Relaxed structures from a DFT study of these cases:
- an O vacancy near the interface of amorphous HfO2 on amorphous InGaZn4O7
- an O vacancy with added NH near the interface of amorphous HfO2 on amorphous InGaZn4O7

They can include metastable forms and reference structures, such as a clean host or a free molecule. Learned potentials proposed many of the starting structures, and made any amorphous part.

A periodic cell (Ga11HHf40In11NO156Zn44, charge +3, net moment 1 μB), relaxed in HSE06:
264
Lattice="11 0 0 0 11 0 0 0 26.5684" pbc="T T T"
O 4.442 8.653 0.024
O 3.009 6.399 0.51
O 0.024 7.078 0.617
In 1.46 2.576 0.883
O 6.787 9.003 0.907
O 9.745 9.478 0.982
Zn 0.127 10.839 1.094
Zn 7.349 7.148 1.192
O 1.912 10.031 1.193
O 6.184 5.584 1.278
Zn 2.86 8.373 1.256
Zn 5.92 1.844 1.443
O 1.277 4.541 1.412
O 5.183 0.023 1.517
In 7.989 10.527 1.596
Zn 4.387 5.952 1.893
O 10.841 1.605 2.029
Zn 3.317 0.084 2.11
O 7.783 1.437 2.332
Zn 10.193 7.86 2.266
O 2.601 1.861 2.481
O 5.327 3.308 2.541
Zn 5.525 9.182 2.471
O 8.864 4.118 2.696
Zn 6.887 4.39 2.695
O 4.204 7.824 2.71
Ga 9.274 2.362 2.792
O 8.424 7.229 2.835
Zn 1.443 5.179 3.186
O 3.428 5.459 3.582
O 7.038 9.931 3.579
Zn 0.962 1.84 3.739
In 3.706 3.221 3.737
O 0.074 6.465 3.707
O 10.27 9.127 3.972
O 3.958 10.519 3.957
In 9.008 5.664 4.163
Zn 5.752 0.194 4.382
O 1.698 3.537 4.412
Ga 3.683 7.142 4.412
Zn 8.187 8.63 4.44
O 9.937 1.843 4.508
O 7.045 4.854 4.619
O 2.179 8.31 4.576
Zn 10.114 10.907 4.726
Ga 0.399 7.892 4.83
O 4.989 2.045 5.008
O 1.264 0.28 5.088
Ga 2.716 10.005 5.149
Zn 6.337 3.333 5.489
O 5.024 7.401 5.624
O 8.227 7.154 5.707
Zn 0.953 4.6 5.921
O 9.965 4.893 5.899
Zn 9.509 2.992 6.11
Zn 6.467 6.129 6.058
O 8.884 10.418 6.138
O 2.204 5.969 6.405
O 5.985 10.812 6.385
O 0.024 7.874 6.615
Ga 1.163 1.273 6.666
Zn 4.642 1.266 6.743
O 7.718 2.386 6.752
Zn 5.321 8.949 6.759
O 0.389 2.888 6.932
O 5.346 4.5 6.883
O 3.284 9.502 6.857
Ga 7.644 0.483 6.955
Zn 10.111 9.498 7.35
O 2.836 1.099 7.418
Zn 3.654 5.213 7.392
In 9.406 6.488 7.352
Zn 1.882 7.498 7.611
O 0.218 0.118 7.759
O 7.601 5.484 8.072
In 6.555 3.635 8.425
O 6.307 8.277 8.389
Ga 2.61 10.368 8.432
O 5.244 1.979 8.477
Zn 0.598 3.805 8.712
O 7.711 0.209 8.769
O 10.656 5.516 8.778
O 3.515 6.809 8.82
O 9.353 8.324 8.765
O 2.575 4.028 8.878
O 1.525 8.921 8.925
Zn 3.321 2.257 9.15
Ga 0.238 0.81 9.474
Zn 4.582 8.29 9.452
O 4.189 10.186 9.549
Zn 5.732 0.487 9.591
In 6.671 6.42 9.671
O 2.044 0.68 9.842
O 10.67 2.48 9.812
In 7.655 9.277 9.806
O 5.328 4.825 10.089
In 10.896 8.774 10.245
In 3.289 5.42 10.333
Zn 8.198 1.329 10.395
O 7.319 3.077 10.41
Ga 10.207 5.814 10.499
O 10.219 10.712 10.471
O 8.371 6.068 10.923
O 5.971 7.993 10.922
O 4.114 1.906 11.013
O 6.873 10.902 11.102
O 0.448 7.015 11.192
Zn 5.562 3.253 11.399
In 3.349 10.899 11.415
O 8.836 8.77 11.507
Zn 8.327 4.234 11.67
Zn 10.711 2.552 11.771
O 10.36 4.458 11.757
O 1.721 9.67 11.943
O 2.307 4.504 11.976
O 3.72 6.861 12.033
O 9.036 1.52 12.209
Zn 2.735 2.653 12.211
Zn 2.037 7.817 12.246
Zn 9.272 10.527 12.205
Zn 8.244 7.292 12.593
Ga 5.101 7.993 12.628
O 4.606 9.87 12.751
O 0.982 1.672 12.923
Zn 0.507 5.499 13.014
Zn 6.393 10.709 12.972
O 5.034 3.88 13.197
Zn 3.595 5.259 13.273
Zn 0.87 10.665 13.327
O 6.446 6.974 13.509
O 8.041 4.048 13.566
O 3.419 1.481 13.664
O 6.513 1.529 13.725
Ga 8.229 2.219 13.76
O 9.702 6.551 13.784
O 10.176 9.851 13.836
O 1.507 7.055 13.937
Zn 6.375 4.925 14.202
Zn 10.826 8.053 14.42
O 7.107 9.531 14.4
O 0.67 3.958 14.46
O 4.326 8.25 14.694
Hf 4.921 2.211 14.779
Zn 3.969 10.216 14.82
Hf 1.607 1.919 14.911
O 9.244 1.316 14.968
O 3.312 5.446 15.11
O 1.892 10.82 15.085
N 0.063 4.575 15.448
Hf 8.778 10.221 15.396
Hf 9.093 5.731 15.545
Hf 6.302 7.84 15.556
O 3.093 2.833 15.841
O 7.089 5.937 15.849
Hf 2.689 7.249 15.763
O 4.973 0.542 15.943
O 5.537 3.778 15.946
O 8.731 8.041 15.95
O 8.478 3.87 16.226
O 0.787 8.028 16.205
H 0.262 4.119 16.343
O 0.351 1.971 16.41
O 10.318 9.998 16.638
O 7.825 0.422 16.717
O 4.821 6.816 16.785
Hf 3.667 4.486 16.866
Hf 9.188 2.094 16.994
O 3.012 8.909 17.047
Hf 1.383 10.157 17.027
O 6.141 9.074 17.121
O 9.904 6.082 17.32
Hf 6.869 4.439 17.545
O 2.441 6.017 17.532
Hf 10.191 8.062 17.59
Hf 6.085 0.106 17.714
O 2.08 0.664 18.019
O 10.379 3.551 18.142
O 7.557 2.725 18.32
Hf 4.505 8.108 18.297
O 5.003 4.363 18.408
O 10.145 0.981 18.461
Hf 0.912 2.186 18.515
O 2.475 3.634 18.523
O 0.457 9.368 18.735
O 7.726 5.73 18.792
O 4.741 10.013 18.86
O 8.809 8.674 18.973
O 5.173 1.497 19.078
O 7.479 0.199 19.262
Hf 9.676 5.118 19.283
O 0.337 6.914 19.327
Hf 1.927 5.59 19.549
Hf 9.362 10.644 19.725
O 3.059 7.535 19.784
Hf 4.249 3.13 19.897
O 5.7 7.496 19.853
O 0.339 4.569 20.432
Hf 7.652 7.719 20.372
Hf 1.149 8.603 20.438
Hf 4.423 0.012 20.521
O 0.799 1.882 20.501
Hf 7.357 2.02 20.461
O 8.839 3.684 20.499
O 2.494 10.128 20.711
O 3.163 4.565 20.813
O 9.073 6.46 20.922
O 9.141 1.225 20.991
O 5.905 3.503 20.95
O 3.364 1.631 21.114
O 10.935 10.226 21.121
O 8.323 9.476 21.398
O 6.158 0.588 21.456
Hf 10.367 2.914 21.562
Hf 4.452 7.46 21.636
O 4.814 9.501 21.781
Hf 1.651 0.607 21.9
O 2.296 6.626 21.92
O 0.036 7.9 22.153
O 6.613 7.854 22.264
O 4.953 5.687 22.401
O 7.517 2.526 22.67
Hf 6.608 10.038 22.685
Hf 3.007 4.705 22.848
Hf 9.744 6.29 22.796
O 10.919 1.192 22.921
O 1.504 3.411 22.915
Hf 6.378 4.153 22.913
Hf 9.974 9.916 22.954
O 10.069 4.336 23.061
O 7.816 5.672 23.242
O 1.525 9.765 23.187
Hf 1.619 7.719 23.547
O 3.734 7.942 23.537
O 4.516 3.448 23.559
O 8.315 10.877 23.572
O 2.352 1.041 23.846
O 8.989 8.092 23.768
O 5.738 0.628 24.259
Hf 7.1 7.252 24.308
Hf 0.637 2.416 24.523
O 2.475 5.831 24.539
O 6.242 9.052 24.538
Hf 7.712 1.543 24.596
O 0.014 6.716 24.569
Hf 4.069 1.932 24.886
O 9.578 2.095 24.94
O 7.264 3.682 24.925
Zn 9.208 4.034 24.904
O 10.699 9.748 24.88
O 5.628 6.109 25.132
Hf 1.877 10.425 25.199
Hf 3.963 7.201 25.394
O 2.029 8.374 25.456
O 2.439 2.972 25.639
O 0.044 4.1 25.661
O 3.697 0.092 25.794
Hf 9.962 8.124 25.799
O 8.258 7.08 25.996
O 0.828 0.942 26.092
Hf 5.604 10.286 26.08
O 7.34 0.447 26.317
O 5.218 2.636 26.334
Zn 6.02 4.425 26.26
Hf 1.159 5.667 26.285

A periodic cell (Ga11HHf40In11NO156Zn44, charge +2), relaxed in HSE06:
264
Lattice="11 0 0 0 11 0 0 0 26.5684" pbc="T T T"
O 4.448 8.65 0.016
O 3.003 6.409 0.519
O 0.016 7.074 0.615
In 1.452 2.578 0.881
O 6.788 9.008 0.904
O 9.745 9.479 0.985
Zn 0.128 10.838 1.099
Zn 7.348 7.155 1.191
Zn 2.861 8.38 1.247
O 1.908 10.03 1.228
O 6.183 5.589 1.284
Zn 5.915 1.851 1.441
O 1.276 4.544 1.418
O 5.181 0.029 1.506
In 7.99 10.537 1.587
Zn 4.389 5.972 1.895
O 10.841 1.611 2.038
Zn 3.319 0.096 2.109
O 7.789 1.448 2.326
Zn 10.191 7.87 2.264
O 2.601 1.875 2.484
Zn 5.528 9.2 2.465
O 5.343 3.307 2.563
O 8.867 4.131 2.716
Zn 6.891 4.405 2.707
O 4.21 7.84 2.715
Ga 9.275 2.374 2.8
O 8.422 7.241 2.84
Zn 1.447 5.194 3.187
O 3.432 5.476 3.588
O 7.038 9.947 3.578
Zn 0.966 1.857 3.743
In 3.709 3.234 3.741
O 0.079 6.483 3.71
O 10.273 9.146 3.974
O 3.962 10.543 3.96
In 9.007 5.687 4.179
Zn 5.756 0.206 4.395
O 1.702 3.555 4.421
Ga 3.692 7.162 4.419
O 9.941 1.864 4.518
Zn 8.19 8.655 4.453
O 7.043 4.879 4.631
O 2.186 8.331 4.585
Zn 10.117 10.927 4.732
Ga 0.403 7.912 4.832
O 4.99 2.064 5.021
O 1.267 0.301 5.098
Ga 2.723 10.029 5.153
Zn 6.337 3.356 5.502
O 5.027 7.422 5.638
O 8.231 7.178 5.719
Zn 0.957 4.626 5.931
O 9.967 4.922 5.915
Zn 9.515 3.019 6.122
Zn 6.474 6.152 6.082
O 8.874 10.433 6.13
O 2.208 5.997 6.408
O 5.99 10.832 6.393
O 0.025 7.897 6.614
Ga 1.16 1.304 6.675
Zn 4.651 1.286 6.756
O 7.724 2.414 6.755
Zn 5.321 8.967 6.787
O 0.397 2.925 6.945
O 5.346 4.523 6.89
O 3.301 9.532 6.857
Ga 7.649 0.51 6.963
Zn 10.119 9.531 7.349
O 2.837 1.122 7.419
Zn 3.658 5.244 7.395
In 9.405 6.52 7.381
Zn 1.89 7.533 7.609
O 0.167 0.187 7.756
O 7.583 5.532 8.087
In 6.555 3.675 8.447
O 6.301 8.309 8.424
Ga 2.627 10.396 8.435
O 5.247 2.015 8.482
Zn 0.59 3.838 8.736
O 7.714 0.253 8.774
O 10.618 5.523 8.821
O 3.515 6.85 8.824
O 9.347 8.36 8.75
O 2.577 4.057 8.876
O 1.501 8.978 8.882
Zn 3.318 2.286 9.158
Ga 0.23 0.852 9.483
Zn 4.592 8.313 9.511
Zn 5.705 0.546 9.641
O 4.181 10.209 9.566
In 6.689 6.452 9.725
O 2.039 0.707 9.832
In 7.65 9.328 9.8
O 10.681 2.522 9.857
O 5.34 4.842 10.087
In 10.891 8.817 10.235
In 3.307 5.446 10.326
Zn 8.219 1.358 10.408
O 7.344 3.113 10.437
O 10.19 10.749 10.455
Ga 10.225 5.837 10.565
O 4.138 1.906 11.007
O 8.378 6.07 10.967
O 5.96 8.007 10.983
O 0.464 7.066 11.139
O 6.867 10.95 11.103
Zn 5.58 3.265 11.408
In 3.301 10.91 11.429
O 8.814 8.801 11.483
Zn 8.373 4.244 11.717
Zn 10.75 2.555 11.837
O 10.419 4.49 11.828
O 1.691 9.642 11.902
O 2.379 4.494 11.968
O 3.714 6.862 12.026
O 9.047 1.549 12.229
Zn 2.739 2.632 12.211
Zn 2.012 7.791 12.212
Zn 9.283 10.544 12.212
Zn 8.159 7.369 12.605
Ga 5.042 8.02 12.716
O 1.062 1.548 12.838
O 4.577 9.911 12.759
Zn 6.368 10.737 12.962
Zn 0.74 5.309 13.089
O 5.12 3.897 13.206
Zn 3.697 5.259 13.266
Zn 0.876 10.594 13.355
O 8.149 4.068 13.637
O 6.384 6.965 13.558
O 3.448 1.536 13.685
O 6.542 1.544 13.761
Ga 8.257 2.216 13.807
O 10.16 9.809 13.821
O 9.465 6.649 13.867
O 1.47 7.008 13.887
O 0.729 3.688 14.304
Zn 6.413 4.955 14.257
O 7.103 9.526 14.328
Zn 10.779 7.966 14.363
O 4.244 8.232 14.66
Hf 4.938 2.216 14.815
Hf 1.623 1.919 14.901
Zn 3.953 10.183 14.86
O 9.306 1.308 14.969
O 3.284 5.431 15.087
O 1.924 10.769 15.071
N 0.148 4.54 15.285
Hf 9.223 5.342 15.392
Hf 8.745 10.239 15.371
Hf 6.453 7.808 15.593
Hf 2.638 7.237 15.713
O 3.108 2.815 15.892
O 5.536 3.821 15.947
O 7.227 5.908 15.871
O 4.963 0.539 15.951
H 0.705 4.51 16.129
O 8.492 8.286 16.129
O 8.339 3.676 16.201
O 0.724 8.007 16.151
O 0.399 1.837 16.446
O 10.307 10.011 16.601
O 7.791 0.444 16.697
O 4.893 6.764 16.772
Hf 3.69 4.498 16.855
Hf 9.224 2.039 16.997
O 2.956 8.864 17.039
Hf 1.339 10.162 17.011
O 6.025 9.083 17.093
O 9.815 6.048 17.183
O 2.464 6.024 17.521
Hf 10.085 8.044 17.49
Hf 6.883 4.463 17.553
Hf 6.057 0.078 17.714
O 2.078 0.594 18.095
O 10.371 3.524 18.124
Hf 4.472 8.077 18.246
O 7.559 2.755 18.382
O 5.018 4.342 18.413
O 10.154 0.947 18.496
Hf 0.929 2.159 18.505
O 2.479 3.629 18.521
O 0.396 9.307 18.698
O 7.73 5.776 18.844
O 4.717 9.975 18.876
O 8.791 8.632 18.984
O 5.152 1.468 19.073
O 7.474 0.183 19.243
Hf 9.707 5.108 19.246
O 0.297 6.824 19.282
Hf 1.928 5.559 19.529
Hf 9.345 10.603 19.725
O 3.011 7.507 19.782
O 5.655 7.46 19.832
Hf 4.248 3.108 19.89
Hf 7.635 7.619 20.315
Hf 7.367 2.016 20.439
O 0.346 4.528 20.418
Hf 1.122 8.573 20.384
O 0.799 1.862 20.501
O 8.85 3.687 20.502
Hf 4.412 10.983 20.523
O 2.476 10.081 20.724
O 3.167 4.545 20.811
O 9.092 6.425 20.928
O 9.133 1.204 20.989
O 5.895 3.478 20.959
O 3.356 1.605 21.114
O 10.931 10.205 21.108
O 6.162 0.557 21.441
O 8.328 9.439 21.394
Hf 10.364 2.9 21.547
Hf 4.44 7.439 21.617
O 4.815 9.472 21.78
Hf 1.641 0.584 21.889
O 2.305 6.587 21.945
O 0.049 7.875 22.134
O 6.614 7.813 22.234
O 4.955 5.674 22.403
Hf 6.639 9.989 22.628
O 7.519 2.515 22.671
Hf 3.005 4.697 22.844
Hf 9.746 6.27 22.79
O 10.916 1.173 22.921
O 1.504 3.406 22.92
Hf 6.371 4.135 22.912
Hf 9.973 9.902 22.941
O 10.077 4.317 23.064
O 1.5 9.761 23.198
O 7.819 5.649 23.255
Hf 1.621 7.713 23.537
O 3.731 7.935 23.534
O 4.515 3.441 23.568
O 8.309 10.858 23.56
O 2.346 1.036 23.844
O 8.991 8.075 23.759
O 5.721 0.659 24.289
Hf 7.095 7.244 24.293
Hf 0.627 2.416 24.514
O 6.252 9.055 24.51
Hf 7.709 1.527 24.576
O 2.476 5.822 24.552
O 0.019 6.715 24.569
Hf 4.062 1.928 24.894
O 9.573 2.088 24.939
O 7.249 3.663 24.932
Zn 9.193 4.023 24.898
O 10.681 9.746 24.883
O 5.626 6.111 25.137
Hf 1.861 10.426 25.188
Hf 3.956 7.197 25.389
O 2.026 8.378 25.454
O 2.418 2.973 25.637
O 0.029 4.1 25.669
O 3.683 0.084 25.798
Hf 9.957 8.117 25.79
O 8.247 7.083 25.991
O 0.819 0.938 26.097
Hf 5.601 10.287 26.061
O 7.339 0.444 26.313
Zn 6.008 4.426 26.261
Hf 1.153 5.663 26.283
O 5.175 2.657 26.362

A periodic cell (Ga11HHf40In11NO156Zn44, charge +2), relaxed in HSE06:
264
Lattice="11 0 0 0 11 0 0 0 26.5684" pbc="T T T"
O 2.957 6.389 0.554
O 10.955 7.077 0.587
In 1.475 2.531 0.828
O 6.751 8.967 0.898
O 9.696 9.471 0.947
Zn 7.302 7.104 1.117
Zn 0.1 10.8 1.06
Zn 2.847 8.344 1.23
O 1.877 9.979 1.207
O 6.147 5.536 1.297
Zn 5.862 1.782 1.413
O 1.244 4.476 1.423
O 5.144 10.96 1.489
In 7.951 10.506 1.563
Zn 4.37 5.96 1.904
O 10.837 1.579 2.006
Zn 3.289 0.046 2.084
Zn 10.151 7.867 2.216
O 7.77 1.417 2.295
O 2.593 1.841 2.45
Zn 5.508 9.172 2.461
O 5.344 3.229 2.575
Ga 9.265 2.337 2.75
O 8.852 4.095 2.673
Zn 6.876 4.343 2.686
O 4.19 7.82 2.72
O 8.392 7.204 2.793
Zn 1.435 5.157 3.18
O 3.413 5.447 3.594
O 7.014 9.928 3.575
Zn 0.947 1.83 3.702
In 3.697 3.193 3.727
O 0.067 6.458 3.687
O 10.232 9.12 3.95
O 3.938 10.534 3.96
In 9 5.649 4.119
Zn 5.733 0.193 4.386
O 1.696 3.512 4.416
Ga 3.662 7.14 4.414
Zn 8.158 8.594 4.373
O 9.92 1.842 4.483
O 7.039 4.844 4.608
O 2.159 8.31 4.574
Zn 10.087 10.906 4.7
Ga 0.375 7.895 4.801
O 4.981 2.05 5.031
O 1.242 0.276 5.071
Ga 2.698 10.007 5.144
Zn 6.329 3.34 5.504
O 5.003 7.407 5.627
O 8.205 7.151 5.677
Zn 0.951 4.605 5.913
O 9.961 4.894 5.86
Zn 6.45 6.132 6.02
Zn 9.502 2.995 6.084
O 8.9 10.46 6.156
O 2.197 5.974 6.426
O 5.98 10.818 6.393
Ga 1.165 1.288 6.638
O 0.012 7.89 6.594
Zn 4.651 1.279 6.764
O 7.714 2.402 6.762
Zn 5.312 8.954 6.763
O 0.382 2.894 6.931
O 5.362 4.532 6.904
O 3.261 9.496 6.853
Ga 7.639 0.499 6.96
In 9.398 6.499 7.304
Zn 10.114 9.517 7.346
O 2.838 1.113 7.386
Zn 3.657 5.228 7.407
Zn 1.872 7.514 7.62
O 0.257 0.123 7.759
O 7.635 5.491 8.098
O 6.317 8.3 8.395
Ga 2.59 10.394 8.407
O 5.235 2.017 8.504
In 6.565 3.664 8.461
Zn 0.638 3.822 8.706
O 10.671 5.522 8.696
O 7.684 0.237 8.774
O 3.535 6.845 8.848
O 9.344 8.349 8.761
O 2.61 4.061 8.886
O 1.519 8.942 8.94
Zn 3.329 2.287 9.169
Ga 0.245 0.859 9.461
Zn 4.608 8.329 9.472
O 4.195 10.225 9.517
Zn 5.763 0.519 9.592
In 6.699 6.472 9.669
O 2.058 0.744 9.804
O 10.701 2.527 9.837
In 7.672 9.321 9.833
O 5.388 4.855 10.103
In 10.863 8.845 10.252
Zn 8.242 1.344 10.447
In 3.366 5.451 10.361
Ga 10.198 5.825 10.4
O 10.133 10.805 10.412
O 7.327 3.085 10.469
O 8.39 6.09 10.913
O 6.013 8.066 10.939
O 4.117 1.942 11.086
O 0.453 7.023 11.096
O 6.899 10.959 11.118
In 3.352 10.932 11.363
Zn 5.564 3.31 11.478
O 8.923 8.809 11.507
Zn 8.379 4.24 11.684
O 10.379 4.498 11.685
Zn 10.739 2.584 11.813
O 1.669 9.788 11.83
O 2.424 4.569 11.969
Zn 2.119 7.946 11.97
O 3.777 6.946 12.074
Zn 2.723 2.698 12.242
Zn 9.358 10.578 12.241
O 9.046 1.567 12.311
Zn 8.318 7.314 12.57
Ga 5.17 8.071 12.691
O 4.638 10 12.743
Zn 0.474 5.739 12.859
O 0.999 1.689 12.978
Zn 6.431 10.862 12.994
O 5.039 4.029 13.26
Zn 3.512 5.355 13.439
O 6.567 7.031 13.485
Zn 1.062 10.704 13.472
O 8.201 4.104 13.629
O 1.461 7.373 13.671
O 6.492 1.677 13.822
O 9.72 6.56 13.828
O 10.257 9.968 13.843
O 3.314 1.731 13.88
Ga 8.254 2.257 13.885
O 0.981 4.309 14.122
Zn 6.461 5.044 14.188
O 7.273 9.647 14.307
Zn 10.749 8.137 14.389
O 4.593 8.315 14.657
Zn 4.165 10.306 14.794
Hf 4.88 2.413 14.914
Hf 1.556 2.479 14.9
O 2.176 10.044 14.964
O 9.313 1.482 15.157
O 3.209 5.894 15.288
Hf 2.596 7.806 15.334
N 0.347 4.274 15.424
Hf 9.33 5.286 15.408
Hf 8.883 10.351 15.429
Hf 6.657 7.909 15.521
O 7.436 6.007 15.719
O 3.12 3.216 15.938
O 5.548 4.049 15.921
O 4.926 0.685 16.014
H 0.899 4.904 16.009
O 0.727 7.736 16.116
O 8.626 8.362 16.096
O 8.315 3.769 16.237
O 0.92 1.371 16.355
O 10.489 9.96 16.555
O 7.714 0.407 16.696
Hf 3.778 4.861 17.012
O 5.368 6.535 16.971
O 5.987 9.085 17.018
Hf 1.479 10.386 17.02
O 3.029 8.867 17.066
Hf 8.925 2.1 17.233
O 9.851 6.022 17.181
Hf 6.841 4.737 17.486
Hf 10.269 8.032 17.511
Hf 5.979 0.068 17.737
O 10.371 3.461 18.004
O 3.054 6.331 18.246
Hf 4.546 7.963 18.154
O 2.234 0.637 18.328
O 10.206 0.932 18.372
O 7.449 2.891 18.381
Hf 0.986 2.18 18.488
O 5.093 4.287 18.457
O 0.625 9.283 18.591
O 2.471 3.777 18.684
O 7.798 5.919 18.834
O 8.902 8.683 18.957
O 4.79 9.881 18.951
O 5.128 1.476 19.13
O 7.495 0.303 19.168
Hf 9.746 5.099 19.211
O 0.297 6.806 19.263
Hf 9.328 10.652 19.703
O 5.686 7.447 19.795
Hf 4.213 3.154 19.942
Hf 1.913 5.625 19.897
Hf 7.749 7.614 20.253
O 0.772 1.842 20.441
O 8.822 3.697 20.441
O 0.294 4.413 20.359
Hf 1.139 8.743 20.417
Hf 7.301 2.057 20.458
Hf 4.398 10.984 20.542
O 2.78 7.474 20.636
O 2.483 10.214 20.726
O 9.098 1.229 20.934
O 9.14 6.397 20.95
O 5.864 3.461 21.028
O 10.934 10.304 21.047
O 3.341 4.704 21.091
O 3.385 1.658 21.162
O 8.4 9.525 21.336
O 6.182 0.531 21.422
Hf 10.305 2.84 21.499
Hf 4.719 7.436 21.64
Hf 1.641 0.674 21.917
O 4.807 9.458 21.859
O 6.786 7.917 22.128
O 0.02 8.005 22.101
O 1.297 5.884 22.307
O 5.583 5.861 22.524
Hf 6.689 9.998 22.628
O 7.583 2.48 22.659
Hf 10.016 6.139 22.739
O 1.448 3.032 22.784
Hf 10.002 9.874 22.895
O 10.837 1.051 22.95
Hf 6.369 4.074 22.984
Hf 2.684 4.484 23.016
O 10.186 4.109 23.074
O 1.548 9.713 23.133
O 3.615 7.468 23.362
O 8.109 5.47 23.455
Hf 1.593 7.643 23.471
O 4.46 3.456 23.578
O 8.314 10.803 23.602
O 9.008 8.025 23.701
O 2.359 0.947 23.86
Hf 7.1 7.105 24.13
O 5.696 0.619 24.251
O 6.185 8.944 24.444
Hf 0.459 2.346 24.534
Hf 7.673 1.472 24.583
O 0.008 6.713 24.587
O 2.433 5.669 24.698
Zn 9.076 4.066 24.819
Hf 4.037 1.867 24.864
O 10.714 9.701 24.856
O 9.488 2.084 25.032
O 7.115 3.532 24.958
Hf 1.843 10.369 25.131
O 5.625 6.062 25.183
O 2.093 8.327 25.335
Hf 3.918 7.068 25.389
O 2.327 2.954 25.509
O 10.943 4.091 25.652
Hf 9.877 8.092 25.723
O 3.673 0.019 25.79
O 8.167 7.077 25.923
Hf 5.57 10.178 26.02
O 0.789 0.902 26.07
O 7.266 0.393 26.302
Zn 5.907 4.369 26.274
Hf 1.074 5.618 26.314
O 5.021 2.623 26.403
O 4.422 8.557 26.549
